Relaxed point defects in Sc3AlO6 (R-3)

Each is one defect in a periodic cell, named by the atoms that it adds and removes. Nearby atoms may have rearranged, and its site needn't be the most stable one. Unless it was free, the lattice is the bulk crystal's, which may come from another functional.

Al in place of one O atom (Al9O47Sc24, charge -1), relaxed in r2SCAN:
80
Lattice="0 0 -10.0985 -8.6811 5.0121 -3.3662 8.6811 5.0121 -3.3662" pbc="T T T"
Al -4.261 7.537 -15.157
Sc -1.297 8.451 -14.867
O 2.621 7.813 -14.164
O 4.839 6.097 -14.099
O 3.714 4.042 -12.771
O -5.02 4.066 -12.811
O 7.096 5.217 -12.797
O -0.852 8.571 -12.736
O -1.486 5.216 -12.357
O 0.609 3.684 -12.253
O 0.942 6.213 -12.299
Sc -3.572 5.524 -12.173
Sc 2.197 7.871 -12.163
Sc 5.167 5.526 -12.132
Al -4.408 2.574 -11.78
Sc -1.351 3.334 -11.471
Sc 2.182 4.748 -11.377
Sc -6.67 4.797 -11.421
Sc -0.792 6.974 -11.384
O -5.289 6.353 -11.257
O 3.435 6.373 -11.245
O -2.839 7.313 -11.245
O 5.39 3.81 -10.824
O -3.377 3.862 -10.806
O 2.841 2.794 -10.745
O 0.702 8.454 -10.627
O -0.991 3.729 -9.518
O 0.984 1.274 -9.363
O 1.656 4.824 -9.404
O -0.62 6.468 -9.406
O -7.051 4.833 -9.283
Sc 5.788 4.233 -8.864
O -3.773 6.138 -8.947
O 4.912 6.131 -8.915
O 2.905 7.684 -8.889
Sc 2.21 2.848 -8.802
Sc -2.975 4.195 -8.825
Sc 0.853 7.87 -8.691
Al -0.012 4.963 -8.431
Sc -0.774 1.923 -8.268
Sc -2.182 7.188 -8.069
O -0.879 8.802 -8.074
Sc 3.043 5.788 -8.001
Sc -5.631 5.851 -7.977
O -2.846 2.34 -7.914
O -4.9 3.918 -7.857
O 3.814 3.896 -7.893
O 0.592 3.452 -7.459
O -1.642 5.19 -7.433
O 0.995 6.226 -7.385
O 6.99 5.167 -7.195
Al -4.311 2.516 -6.72
Al 4.348 2.528 -6.732
Al -0.214 0.249 -6.486
O -2.667 7.324 -6.098
O -5.253 6.241 -6.011
O 3.331 6.228 -6.032
O 0.591 8.631 -5.805
O 2.855 2.706 -5.573
O -3.39 3.688 -5.56
Sc 0.815 2.961 -5.495
O 5.216 3.697 -5.496
Sc -2.109 5.342 -5.438
Sc 1.339 6.727 -5.439
Sc 6.423 5.364 -5.207
Sc -5.105 4.517 -4.687
O -7.172 4.783 -4.717
Sc -2.226 2.154 -4.62
Sc 3.507 4.535 -4.632
O -0.889 3.769 -4.547
O 1.478 4.808 -4.539
O -0.545 6.415 -4.546
Al 0.046 0.042 -4.117
O -3.644 6.008 -4.056
O 1.089 1.421 -3.851
Al -8.648 4.994 -3.586
Al 0.028 5.017 -3.382
O -2.775 2.32 -2.659
Sc 1.461 1.802 -1.869
O -0.544 1.402 -1.384

Al in place of one O atom (Al9O47Sc24, charge -3, atomic moments summing to 1.3 μB), loosely relaxed in r2SCAN:
80
Lattice="0 0 -10.0985 -8.6811 5.0121 -3.3662 8.6811 5.0121 -3.3662" pbc="T T T"
Al -4.246 7.532 -15.149
Sc -1.27 8.471 -14.857
O 2.617 7.782 -14.187
O 4.813 6.088 -14.099
O 3.706 4.025 -12.777
O -5.01 4.055 -12.82
O 7.089 5.22 -12.801
O -0.887 8.514 -12.777
O -1.48 5.228 -12.33
O 0.939 6.226 -12.29
O 0.615 3.687 -12.234
Sc -3.577 5.516 -12.161
Sc 2.21 7.896 -12.174
Sc 5.167 5.522 -12.14
Al -4.407 2.565 -11.797
Sc -1.357 3.324 -11.498
Sc -6.717 4.813 -11.395
Sc 2.186 4.753 -11.386
Sc -0.799 7.003 -11.391
O -5.278 6.36 -11.279
O 3.433 6.373 -11.262
O -2.849 7.303 -11.228
O 5.391 3.815 -10.839
O -3.386 3.854 -10.803
O 2.864 2.806 -10.724
O 0.682 8.512 -10.639
O -0.996 3.748 -9.537
O 0.976 1.289 -9.378
O 1.664 4.848 -9.427
O -0.615 6.484 -9.409
O -6.859 4.809 -9.317
Sc 5.789 4.235 -8.863
O -3.762 6.129 -8.949
O 4.869 6.117 -8.948
O 2.897 7.692 -8.903
Sc 2.2 2.852 -8.769
Sc -2.972 4.193 -8.827
Sc 0.853 7.893 -8.71
Al -0.005 4.977 -8.447
Sc -0.769 1.949 -8.229
Sc -2.181 7.188 -8.063
O -0.881 8.802 -8.066
O -2.869 2.332 -7.956
Sc 3.043 5.788 -8.015
Sc -5.639 5.854 -7.979
O 3.807 3.899 -7.87
O -4.879 3.914 -7.83
O 0.622 3.51 -7.495
O -1.633 5.192 -7.438
O 0.996 6.248 -7.405
O 6.922 5.095 -7.138
Al -4.309 2.512 -6.729
Al 4.338 2.521 -6.723
Al -0.279 0.272 -6.422
O -2.664 7.314 -6.101
O -5.223 6.228 -5.975
O 3.332 6.213 -6.047
O 0.598 8.625 -5.836
O 2.847 2.691 -5.577
O -3.386 3.686 -5.582
Sc 0.704 2.883 -5.513
O 5.204 3.677 -5.464
Sc -2.097 5.323 -5.429
Sc 1.34 6.723 -5.448
Sc 6.398 5.366 -5.192
Sc -2.152 2.09 -4.725
Sc -5.083 4.505 -4.692
O -7.16 4.78 -4.7
Sc 3.468 4.508 -4.643
O -0.536 6.429 -4.552
O -0.909 3.82 -4.489
O 1.474 4.823 -4.526
Al -0.008 0.128 -4.074
O -3.619 6.003 -4.041
O 1.158 1.411 -3.775
Al -8.654 4.999 -3.584
Al 0.031 5.028 -3.378
O -2.767 2.312 -2.656
Sc 1.486 1.799 -1.826
O -0.539 1.387 -1.407

Al in place of one O atom (Al9O47Sc24, charge +2, atomic moments summing to 0.7 μB), loosely relaxed in r2SCAN:
80
Lattice="0 0 -10.0985 -8.6811 5.0121 -3.3662 8.6811 5.0121 -3.3662" pbc="T T T"
O 0.556 8.718 -15.358
Sc -1.528 8.128 -14.87
O 2.807 7.697 -14.165
O -0.9 8.808 -12.92
O 3.671 4.021 -12.761
O 0.576 3.619 -12.301
O -1.434 5.241 -12.291
O 0.93 6.218 -12.336
Sc -3.443 5.544 -12.237
Sc 2.216 7.825 -12.208
Sc 5.13 5.509 -12.126
O 7.281 5.208 -11.999
Sc -6.216 4.641 -11.514
Sc -1.323 3.331 -11.387
Sc 2.135 4.697 -11.384
Sc -0.752 7.027 -11.38
O -5.16 6.35 -11.325
O 3.408 6.344 -11.281
O -2.784 7.363 -11.303
O 5.292 3.765 -10.789
O -3.355 3.855 -10.827
O 0.67 8.532 -10.76
O 2.658 2.677 -10.747
Al 0.011 0.034 -9.991
O -7.096 4.804 -9.566
O -0.975 3.827 -9.472
O 1.659 4.858 -9.396
O -0.616 6.602 -9.4
O 4.906 6.139 -8.982
O -3.781 6.159 -8.963
Sc -3.037 4.251 -8.868
O 2.844 7.743 -8.945
Sc 5.676 4.231 -8.835
O 0.923 1.116 -8.669
Sc 2.193 2.848 -8.75
Sc 0.812 8.04 -8.733
Al 0.025 5.085 -8.428
Al 8.678 5.012 -8.161
Sc -2.2 7.202 -8.057
O -2.944 2.361 -7.964
Sc 3.007 5.843 -8.021
Sc -5.689 5.868 -8.044
Sc -0.918 2.336 -7.939
O -4.962 3.94 -7.929
O 3.798 3.906 -7.92
O -0.917 8.844 -7.716
O -1.635 5.203 -7.459
O 0.668 3.597 -7.402
O 7.042 5.218 -7.422
O 0.997 6.406 -7.376
Al 0.043 0.047 -7.256
Al -4.377 2.532 -6.764
Al 4.379 2.53 -6.763
O -5.39 6.201 -6.053
O -2.799 7.264 -6.116
O 3.388 6.172 -6.032
O 2.862 2.715 -5.614
O -3.443 3.684 -5.604
O 5.293 3.698 -5.586
Sc -2.135 5.25 -5.5
Sc 0.775 3.02 -5.444
Sc 6.562 5.325 -5.381
Sc 1.377 6.698 -5.383
Al 4.419 7.465 -5.057
Sc -2.249 2.216 -4.652
Sc -5.122 4.53 -4.701
Sc 3.556 4.498 -4.658
O -0.585 6.35 -4.581
O -0.932 3.807 -4.489
O 1.492 4.818 -4.529
O -7.182 4.81 -4.376
O 0.964 1.335 -4.05
O -3.669 6.005 -4.101
O 5.052 5.963 -4.016
Al 0.007 5 -3.373
O -4.859 3.961 -2.765
O -2.645 2.268 -2.644
Sc 1.331 1.706 -2.017
Al 4.273 2.487 -1.695
O -0.546 1.392 -1.034

Al in place of one O atom (Al9O47Sc24, charge +4, atomic moments summing to 0.5 μB), relaxed in r2SCAN:
80
Lattice="0 0 -10.0985 -8.6811 5.0121 -3.3662 8.6811 5.0121 -3.3662" pbc="T T T"
O 0.54 8.616 -15.705
Sc -1.361 8.346 -14.754
O 2.711 7.681 -14.206
O -3.667 6.031 -14.137
Al -0.072 5.146 -13.446
O -0.98 8.79 -12.795
O 7.21 5.249 -12.285
O 0.895 6.215 -12.296
O -1.468 5.236 -12.244
Sc -3.499 5.525 -12.174
Sc 5.124 5.497 -12.196
Sc 2.21 7.823 -12.221
Sc -6.445 4.479 -11.65
Al 0.021 10 -11.745
Sc 2.142 4.722 -11.518
Sc -1.334 3.323 -11.405
Sc -0.812 7.097 -11.429
O 3.406 6.332 -11.309
O -2.896 7.333 -11.305
O -5.386 6.339 -11.197
O 2.713 2.738 -10.894
O -3.315 3.819 -10.782
O 5.313 3.849 -10.804
O 0.696 8.519 -10.841
Al 4.318 7.52 -10.129
O 1.585 4.8 -9.458
O -6.994 4.907 -9.528
O -0.681 6.639 -9.472
O -0.91 3.709 -9.383
Sc 2.315 2.928 -9.003
O 4.899 6.158 -8.959
O 2.847 7.755 -8.965
O -3.806 6.169 -8.922
Sc -3.002 4.229 -8.817
Sc 5.675 4.242 -8.834
Sc 0.815 8.065 -8.833
O 0.967 1.231 -8.641
Al -0.054 5.184 -8.588
Sc -0.895 2.059 -8.101
Sc 2.986 5.853 -8.065
Sc -2.214 7.249 -8.046
O -2.87 2.312 -7.901
O -4.907 3.874 -7.946
O 3.748 3.9 -7.926
Sc -5.592 5.758 -7.912
O -0.922 8.888 -7.949
O -1.594 5.232 -7.474
O 7.076 5.317 -7.5
O 0.968 6.315 -7.489
Al 1.565 1.549 -6.856
Al 4.345 2.514 -6.766
O -0.181 1.679 -6.122
O 3.349 6.218 -6.097
O -2.696 7.356 -6.078
O -5.282 6.183 -6.009
O 2.611 2.562 -5.683
O -3.425 3.72 -5.634
O 5.198 3.709 -5.616
Sc 6.558 5.346 -5.479
Sc -2.153 5.37 -5.492
Sc 1.301 6.663 -5.507
Al -4.302 7.538 -5.086
Sc 0.769 3.017 -4.687
Sc -5.081 4.52 -4.679
Sc 3.568 4.6 -4.715
Sc -2.287 2.257 -4.648
O -1.01 3.897 -4.499
O 1.498 4.887 -4.491
O -0.592 6.434 -4.541
O -7.148 4.821 -4.359
O 5.009 5.995 -4.095
O 1.039 1.139 -3.905
Al 8.627 4.98 -3.359
O 3.697 4.026 -2.753
O -2.668 2.319 -2.683
O -4.874 3.985 -2.72
O 0.583 3.555 -2.434
Sc 1.371 1.634 -1.965
Al -4.293 2.483 -1.699
O -0.535 1.416 -1.074

Al in place of one O atom (Al9O47Sc24, charge -2, atomic moments summing to 0.6 μB), relaxed in r2SCAN:
80
Lattice="0 0 -10.0985 -8.6811 5.0121 -3.3662 8.6811 5.0121 -3.3662" pbc="T T T"
O 0.587 8.636 -15.897
Al -4.249 7.533 -15.155
Sc -1.288 8.46 -14.86
O 2.619 7.793 -14.182
O 4.82 6.093 -14.1
O 3.71 4.031 -12.779
O -5.016 4.062 -12.813
O 7.091 5.224 -12.784
O -0.876 8.507 -12.787
O -1.481 5.217 -12.346
O 0.942 6.222 -12.299
O 0.614 3.685 -12.239
Sc -3.568 5.52 -12.168
Sc 2.199 7.9 -12.174
Sc 5.16 5.527 -12.139
Al -4.405 2.567 -11.794
Sc -1.351 3.324 -11.485
Sc -6.679 4.801 -11.414
Sc 2.185 4.757 -11.389
Sc -0.792 6.989 -11.395
O -5.286 6.361 -11.276
O 3.43 6.379 -11.261
O -2.844 7.303 -11.235
O 5.389 3.817 -10.835
O -3.38 3.857 -10.808
O 2.861 2.805 -10.738
O 0.686 8.503 -10.636
O -0.992 3.743 -9.527
O 0.979 1.289 -9.357
O 1.666 4.845 -9.425
O -0.616 6.48 -9.408
O -6.925 4.836 -9.339
Sc 5.79 4.224 -8.866
O -3.771 6.133 -8.947
O 4.888 6.122 -8.938
O 2.9 7.69 -8.899
Sc 2.214 2.857 -8.799
Sc -2.976 4.196 -8.831
Sc 0.852 7.886 -8.707
Al -0.002 4.971 -8.445
Sc -0.784 1.952 -8.215
Sc -2.179 7.186 -8.066
O -0.879 8.803 -8.059
Sc -5.64 5.85 -7.976
Sc 3.043 5.789 -8.01
O -2.87 2.338 -7.949
O 3.815 3.899 -7.881
O -4.894 3.918 -7.842
O 0.645 3.483 -7.489
O -1.633 5.185 -7.436
O 0.996 6.242 -7.397
O 6.912 5.112 -7.147
Al -4.314 2.515 -6.73
Al 4.341 2.523 -6.727
Al -0.252 0.268 -6.4
O -2.66 7.316 -6.097
O -5.23 6.229 -5.987
O 3.331 6.219 -6.042
O 2.841 2.695 -5.582
O -3.388 3.681 -5.571
Sc 0.763 2.925 -5.513
O 5.203 3.678 -5.466
Sc -2.1 5.326 -5.437
Sc 1.337 6.723 -5.444
Sc 6.4 5.363 -5.188
Sc -2.187 2.107 -4.695
Sc -5.091 4.509 -4.689
O -7.163 4.78 -4.692
Sc 3.483 4.519 -4.64
O -0.542 6.409 -4.558
O -0.891 3.777 -4.517
O 1.473 4.811 -4.538
Al -0.012 0.111 -4.046
O -3.626 6.004 -4.047
O 1.138 1.422 -3.794
Al -8.654 5.004 -3.574
Al 0.03 5.017 -3.381
O -2.768 2.315 -2.664
Sc 1.481 1.801 -1.837
O -0.539 1.386 -1.404

Al in place of one O atom (Al9O47Sc24, charge -4, atomic moments summing to 0.7 μB), loosely relaxed in r2SCAN:
80
Lattice="0 0 -10.0985 -8.6811 5.0121 -3.3662 8.6811 5.0121 -3.3662" pbc="T T T"
Al -4.235 7.528 -15.14
Sc -1.258 8.484 -14.844
O 2.608 7.782 -14.188
O 4.795 6.087 -14.099
O 3.708 4.015 -12.78
O 7.07 5.205 -12.83
O -0.924 8.508 -12.767
O -1.478 5.225 -12.329
O 0.94 6.229 -12.288
O 0.622 3.684 -12.228
Sc -3.584 5.508 -12.153
Sc 2.218 7.911 -12.174
Sc 5.169 5.518 -12.146
Al -4.413 2.565 -11.798
Sc -1.356 3.317 -11.509
Sc -6.772 4.843 -11.358
Sc 2.192 4.753 -11.391
Sc -0.801 7.008 -11.4
O -5.275 6.364 -11.285
O 3.436 6.375 -11.269
O -2.854 7.29 -11.216
O -3.389 3.848 -10.8
O 5.39 3.818 -10.841
O 2.872 2.809 -10.715
O 0.683 8.517 -10.649
O -0.995 3.783 -9.552
O 0.966 1.296 -9.394
O 1.673 4.868 -9.442
O -0.616 6.495 -9.41
O -6.793 4.821 -9.297
O 4.86 6.11 -8.956
Sc 5.782 4.226 -8.853
O -3.757 6.129 -8.945
O 2.901 7.692 -8.908
Sc 2.197 2.85 -8.752
Sc -2.97 4.197 -8.829
Sc 0.856 7.902 -8.723
Al 0.002 4.992 -8.457
Sc -0.767 1.973 -8.253
Sc -2.177 7.19 -8.057
O -0.877 8.798 -8.07
O -2.875 2.334 -7.978
Sc 3.04 5.788 -8.019
Sc -5.631 5.856 -7.962
O 3.807 3.903 -7.855
O -4.865 3.914 -7.814
O 0.647 3.553 -7.515
O -1.629 5.195 -7.439
O 0.998 6.266 -7.413
O 6.901 5.052 -7.114
Al 0.023 10.006 -6.953
Al -4.301 2.509 -6.73
Al 4.335 2.516 -6.718
Al -0.38 0.359 -6.424
O 3.33 6.213 -6.051
O -2.662 7.305 -6.098
O -5.205 6.221 -5.952
O 0.592 8.623 -5.841
O 2.844 2.684 -5.58
Sc 0.67 2.825 -5.55
O -3.382 3.681 -5.578
O 5.197 3.668 -5.448
Sc -2.086 5.306 -5.426
Sc 1.341 6.728 -5.449
Sc 6.391 5.364 -5.186
Sc -2.12 2.05 -4.766
Sc -5.073 4.497 -4.686
O -7.152 4.772 -4.69
Sc 3.456 4.501 -4.647
O -0.533 6.426 -4.551
O -0.896 3.811 -4.483
O 1.481 4.836 -4.522
Al -0.018 0.143 -4.088
O -3.605 5.998 -4.03
O 1.191 1.388 -3.743
Al 0.039 5.02 -3.381
O -5.006 4.05 -2.723
O -2.766 2.306 -2.648
Sc 1.495 1.792 -1.81
O -0.536 1.38 -1.418

One O vacancy (Al18O107Sc54, charge +2), relaxed in r2SCAN:
179
Lattice="4.3406 -7.5181 10.0985 -8.6811 0 10.0985 -4.3406 -7.5181 -10.0985" pbc="T T T"
O -2.764 -7.722 -6.051
O -5.297 -8.773 -6.031
Al -4.256 -7.688 -4.905
O -5.898 -7.162 -4.166
O -3.431 -6.159 -4.194
O -3.663 -9.101 -3.998
O -1.488 -9.81 -2.215
O -7.742 -8.822 -2.247
O -3.78 -3.898 -2.243
Sc -6.486 -7.196 -2.073
Sc -3.005 -5.813 -2.107
Sc -3.546 -9.559 -2.013
Sc -1.362 -11.715 -1.387
Sc -6.543 -10.352 -1.304
Sc -9.474 -8.015 -1.31
Sc -0.806 -7.996 -1.314
Sc -5.685 -4.186 -1.268
Sc -2.195 -2.825 -1.312
O -5.27 -8.687 -1.19
O -11.539 -7.732 -1.19
O -2.869 -7.706 -1.193
O -4.914 -6.122 -1.193
O -0.912 -1.191 -1.19
O -0.582 -13.633 -1.095
O -3.358 -11.23 -0.686
O -8.017 -6.536 -0.694
O -1.66 -4.827 -0.719
Al -4.346 -7.503 -0.018
O -0.99 -11.28 0.6
O -7.038 -10.223 0.677
O -9.33 -8.513 0.673
O -0.646 -8.5 0.671
O -5.314 -3.819 0.685
O -2.69 -2.698 0.677
O -3.776 -8.904 1.126
O -3.425 -6.332 1.145
O -5.82 -7.314 1.152
Sc -3.021 -10.809 1.291
Sc -7.877 -7.034 1.294
Sc -2.141 -4.695 1.28
Sc -0.809 -12.954 1.679
Al -8.674 -10.03 1.672
Al -0.022 -10.002 1.677
Al -4.327 -2.511 1.686
Sc -5.69 -9.211 2.06
Sc -10.869 -7.861 2.061
Sc -2.203 -7.821 2.051
Sc -5.13 -5.505 2.071
Sc -1.332 -1.713 2.075
O -4.883 -11.15 2.189
O -9.593 -6.214 2.23
O -0.918 -6.197 2.192
O -7.191 -5.218 2.192
O -0.566 -3.629 2.21
O -2.768 -12.738 2.262
O 0.506 -11.709 2.722
O -8.028 -11.538 2.677
O -10.306 -9.834 2.681
O -1.647 -9.828 2.652
O -7.691 -8.705 2.67
O 0.977 -8.746 2.693
O -3.679 -4.024 2.675
O -5.958 -2.305 2.679
O -3.332 -1.193 2.695
Al -4.338 -12.524 3.368
Al -8.65 -5.005 3.36
Al 0.002 -5.024 3.357
O -5.327 -8.835 4.04
O -2.706 -7.72 4.037
O -4.982 -6.007 4.046
O -3.766 -13.896 4.544
O -5.825 -12.323 4.529
O -3.454 -11.316 4.536
O -8.107 -6.391 4.528
O 0.565 -6.41 4.525
O -10.134 -4.781 4.519
O -1.478 -4.826 4.535
O -7.739 -3.821 4.521
O 0.922 -3.841 4.522
Sc -10.797 -9.75 4.648
Sc -2.156 -9.69 4.636
Sc -7.326 -8.322 4.65
Sc -7.883 -12.04 4.657
Sc 0.906 -11.921 4.702
Sc 1.355 -8.311 4.659
Sc -3.54 -4.528 4.656
Sc -6.457 -2.182 4.654
Sc -2.991 -0.795 4.658
Al -4.341 -7.519 5.047
Sc -5.702 -14.223 5.438
Sc -5.163 -10.495 5.448
Sc -10.004 -6.709 5.385
Sc -1.352 -6.725 5.436
Sc -6.522 -5.328 5.436
Sc 2.148 -5.345 5.424
Sc -0.798 -3.055 5.449
Sc -9.422 -2.969 5.428
O -0.914 -11.275 5.495
O -0.569 -8.67 5.548
O -9.255 -8.633 5.546
Sc -2.348 -12.746 5.561
O -9.6 -11.214 5.578
O -7.209 -10.217 5.556
O 1.504 -10.211 5.578
O -5.24 -3.687 5.561
O -2.833 -2.696 5.554
O -4.892 -1.109 5.56
O -3.696 -9.031 6.049
O -5.973 -7.327 6.045
O -3.349 -6.206 6.044
Al -8.674 -10.013 6.725
Al -0.013 -10.02 6.732
Al -4.33 -2.507 6.719
O -5.332 -13.838 7.425
O -5.01 -11.012 7.434
O -9.709 -6.32 7.363
O -0.984 -6.349 7.415
O -7.049 -5.21 7.407
O 1.628 -5.219 7.407
O -9.325 -3.497 7.399
O -0.653 -3.518 7.421
O -2.75 -12.705 7.456
O -8.112 -11.413 7.886
O -1.493 -9.839 7.872
O -7.769 -8.84 7.897
O 0.911 -8.843 7.89
O -3.765 -3.89 7.887
O -5.809 -2.304 7.888
Sc -7.334 -13.341 8.032
Sc -3.559 -9.531 8.034
Sc -6.482 -7.201 8.025
Sc 2.195 -7.21 8.034
Sc -2.996 -5.829 8.028
Sc -7.869 -2.03 8.014
Al -8.688 -5.01 8.394
Al -0.01 -5.033 8.417
Al -4.367 -12.521 8.453
Sc -6.556 -10.341 8.825
Sc -0.8 -8.014 8.804
Sc -5.683 -4.208 8.794
O -2.859 -7.733 8.939
O -4.906 -6.136 8.932
O -5.273 -8.711 8.957
O -5.976 -12.341 9.439
O -3.355 -11.207 9.43
O -8.056 -6.521 9.393
O 0.651 -6.532 9.422
O -1.638 -4.827 9.413
O -7.698 -3.701 9.405
Al -4.341 -7.521 10.103
Al -8.661 -0.059 10.073
O -7.073 -10.276 10.837
O -0.632 -8.514 10.787
O -5.324 -3.827 10.776
O -7.732 -13.886 11.223
O 2.864 -7.345 11.245
O -3.771 -8.904 11.273
O -5.832 -7.322 11.262
O -3.417 -6.337 11.263
O -8.107 -1.408 11.254
Sc -6.454 -12.243 11.41
Sc -2.985 -10.825 11.406
Sc 0.795 -7.051 11.401
Sc -7.887 -7.025 11.378
Sc -2.142 -4.699 11.391
Sc -7.329 -3.334 11.382
Sc -5.68 -9.216 12.168
Sc -2.192 -7.833 12.167
Sc -5.133 -5.505 12.162
O -4.906 -11.149 12.303
O -0.886 -6.192 12.297
O -7.197 -5.223 12.294
O -5.323 -8.829 14.143
O -2.697 -7.704 14.144
O -4.988 -6.004 14.146
Al -4.332 -7.511 15.142
O -3.671 -9.026 16.136
O -5.969 -7.326 16.15
O -3.357 -6.199 16.153

One Al vacancy (Al17O108Sc54, charge -3), relaxed in r2SCAN:
179
Lattice="4.3406 -7.5181 10.0985 -8.6811 0 10.0985 -4.3406 -7.5181 -10.0985" pbc="T T T"
Al -4.34 -7.517 -10.088
O -3.537 -9.283 -3.987
O -6.271 -7.331 -3.988
O -3.214 -5.939 -3.988
O -1.444 -9.833 -2.134
Sc -3.535 -9.551 -2.068
O -7.793 -8.867 -2.135
Sc -6.503 -7.198 -2.069
Sc -2.982 -5.803 -2.069
O -3.783 -3.851 -2.135
Sc -1.346 -11.724 -1.293
Sc -6.535 -10.343 -1.3
Sc -9.48 -8.007 -1.293
Sc -0.795 -8.007 -1.299
Sc -5.69 -4.203 -1.3
Sc -2.195 -2.821 -1.294
O -0.563 -13.652 -1.173
O -5.263 -8.705 -1.15
O -11.541 -7.722 -1.173
O -2.85 -7.723 -1.15
O -0.917 -1.179 -1.172
O -4.908 -6.124 -1.15
O -3.354 -11.242 -0.67
O -8.058 -6.51 -0.67
O -1.609 -4.801 -0.67
Al -4.34 -7.517 -0.012
O -0.986 -11.312 0.669
O -7.045 -10.223 0.695
O -9.303 -8.525 0.67
O -0.645 -8.507 0.696
O -5.331 -3.822 0.695
O -2.731 -2.716 0.669
O -3.777 -8.902 1.171
O -5.82 -7.312 1.171
O -3.422 -6.338 1.171
Sc -2.993 -10.83 1.293
Sc -7.882 -7.027 1.293
Sc -2.145 -4.695 1.293
Al -8.689 -10.033 1.679
Al 0.013 -10.026 1.679
Al -4.345 -2.494 1.679
Sc -0.805 -13.002 2.068
O -2.896 -12.72 2.135
Sc -5.695 -9.212 2.071
Sc -10.858 -7.837 2.067
Sc -2.194 -7.845 2.072
O -9.568 -6.167 2.134
Sc -5.13 -5.496 2.071
O -0.557 -3.666 2.134
Sc -1.358 -1.714 2.067
O -4.921 -11.132 2.205
O -0.919 -6.214 2.205
O -7.18 -5.206 2.205
O 0.693 -11.515 2.633
O -10.318 -9.877 2.634
O -3.395 -1.16 2.633
O -8.038 -11.543 2.688
O -1.624 -9.833 2.69
O -7.704 -8.712 2.69
O 0.995 -8.708 2.689
O -3.693 -4.007 2.69
O -5.977 -2.302 2.688
Al -4.34 -12.528 3.352
Al -8.679 -5.012 3.352
Al -0.001 -5.013 3.352
O -0.804 -13.271 3.986
O -5.332 -8.829 4.049
O -11.092 -7.704 3.986
O -2.709 -7.721 4.05
O -4.979 -6.003 4.049
O -1.126 -1.578 3.986
O -3.803 -13.919 4.463
O -5.834 -12.32 4.522
O -3.432 -11.342 4.513
O -8.107 -6.391 4.513
O 0.566 -6.41 4.522
O -10.154 -4.782 4.463
O -1.481 -4.82 4.514
O 0.935 -3.852 4.463
O -7.754 -3.822 4.523
Sc 0.735 -12.085 4.668
Sc -7.889 -12.039 4.675
Sc -2.133 -9.736 4.677
Sc -10.836 -9.63 4.669
Sc -7.365 -8.32 4.678
Sc 1.349 -8.33 4.675
Sc -3.521 -4.497 4.677
Sc -6.481 -2.184 4.675
Sc -2.922 -0.837 4.667
Al -4.34 -7.517 5.044
Sc -5.656 -14.234 5.42
Sc -2.186 -12.923 5.429
Sc -5.132 -10.514 5.423
Sc -10.099 -6.68 5.429
Sc -1.349 -6.706 5.422
Sc -6.539 -5.333 5.422
Sc 2.133 -5.299 5.421
Sc -9.499 -3.02 5.42
Sc -0.735 -2.95 5.429
O -9.589 -11.21 5.584
O -0.935 -11.184 5.634
O -7.188 -10.233 5.576
O 1.482 -10.217 5.583
O -9.219 -8.634 5.634
O -0.565 -8.627 5.575
O -5.267 -3.694 5.575
O -2.867 -2.735 5.634
O -4.914 -1.126 5.584
O -3.692 -9.029 6.049
O -5.973 -7.323 6.049
O -3.355 -6.2 6.049
Al -8.682 -10.025 6.746
Al 0.002 -10.024 6.745
Al -4.341 -2.504 6.745
O -5.318 -13.841 7.407
O -4.983 -11.009 7.41
O -0.993 -6.329 7.409
O -7.043 -5.214 7.41
O 1.625 -5.202 7.408
O -9.327 -3.51 7.407
O -2.703 -12.675 7.464
O -9.625 -6.357 7.464
O -0.692 -3.521 7.464
O -8.1 -11.421 7.893
O -1.487 -9.797 7.914
O -7.74 -8.849 7.915
O 0.92 -8.822 7.892
O -3.792 -3.907 7.914
O -5.841 -2.31 7.892
Sc -7.325 -13.34 8.026
Sc -3.54 -9.533 8.029
Sc -6.486 -7.203 8.03
Sc 2.195 -7.191 8.026
Sc -2.994 -5.817 8.03
Sc -7.891 -2.021 8.026
Al -4.332 -12.52 8.418
Al -8.676 -5.023 8.418
Al -0.012 -5.01 8.418
Sc -6.528 -10.344 8.795
Sc -0.799 -7.999 8.794
Sc -5.693 -4.21 8.795
O -5.248 -8.701 8.933
O -2.861 -7.713 8.933
O -4.91 -6.14 8.933
O -5.976 -12.33 9.403
O -3.371 -11.184 9.434
O -8.001 -6.523 9.434
O 0.646 -6.529 9.403
O -1.649 -4.844 9.434
O -7.689 -3.694 9.403
Al -4.34 -7.518 10.099
O -7.031 -10.191 10.763
O -0.679 -8.512 10.762
O -5.31 -3.851 10.763
O -7.758 -13.847 11.247
O 2.851 -7.312 11.248
O -8.113 -1.393 11.248
O -3.769 -8.896 11.264
O -5.819 -7.324 11.264
O -3.432 -6.334 11.264
Sc -6.486 -12.21 11.397
Sc -2.987 -10.825 11.402
Sc -7.881 -7.037 11.402
Sc 0.797 -7.028 11.398
Sc -2.153 -4.692 11.401
Sc -7.332 -3.313 11.398
Sc -5.686 -9.219 12.167
Sc -2.194 -7.832 12.166
Sc -5.141 -5.502 12.167
O -4.888 -11.128 12.281
O -0.94 -6.186 12.281
O -7.193 -5.239 12.281
O -5.325 -8.835 14.147
O -2.706 -7.712 14.147
O -4.989 -6.006 14.148
Al -4.34 -7.518 15.151
O -3.701 -9.033 16.146
O -5.972 -7.314 16.146
O -3.349 -6.206 16.147
